Relaxed structures: NaAg3I4

Biaxial strain was applied to NaAg3I4 in the (001) plane. Positive strain is tensile. The atoms and the rest of the lattice relaxed, so that the only stress is the imposed one.

NaAg3I4 (P-43m), -1.5% biaxial strain in the (001) plane, relaxed in PBEsol (GPAW):
{"group": "P-42m", "cell": {"a": 6.501, "c": 6.762}, "sites": [["Ag", "1c", 0, 0, 0.5], ["Ag", "2e", 0, 0.5, 0], ["I", "4n", 0.2368, 0.2368, 0.7629], ["Na", "1b", 0.5, 0.5, 0.5]]}

NaAg3I4 (P-43m), -0.75% biaxial strain in the (001) plane, relaxed in PBEsol (GPAW):
{"group": "P-42m", "cell": {"a": 6.551, "c": 6.682}, "sites": [["Ag", "1c", 0, 0, 0.5], ["Ag", "2e", 0, 0.5, 0], ["I", "4n", 0.2367, 0.2367, 0.7632], ["Na", "1b", 0.5, 0.5, 0.5]]}

NaAg3I4 (P-43m), +0.75% biaxial strain in the (001) plane, relaxed in PBEsol (GPAW):
{"group": "P-42m", "cell": {"a": 6.65, "c": 6.519}, "sites": [["Ag", "1c", 0, 0, 0.5], ["Ag", "2e", 0, 0.5, 0], ["I", "4n", 0.2366, 0.2366, 0.7636], ["Na", "1b", 0.5, 0.5, 0.5]]}

NaAg3I4 (P-43m), +1.5% biaxial strain in the (001) plane, relaxed in PBEsol (GPAW):
{"group": "P-42m", "cell": {"a": 6.699, "c": 6.435}, "sites": [["Ag", "1c", 0, 0, 0.5], ["Ag", "2e", 0, 0.5, 0], ["I", "4n", 0.2365, 0.2365, 0.7638], ["Na", "1b", 0.5, 0.5, 0.5]]}

NaAg3I4 (P-43m), +1.5% biaxial strain in the (001) plane, other dimensions held, relaxed in PBEsol (GPAW):
{"group": "P-42m", "cell": {"a": 6.699, "c": 6.6}, "sites": [["Ag", "1c", 0, 0, 0.5], ["Ag", "2e", 0, 0.5, 0], ["I", "4n", 0.2354, 0.2354, 0.7647], ["Na", "1b", 0.5, 0.5, 0.5]]}
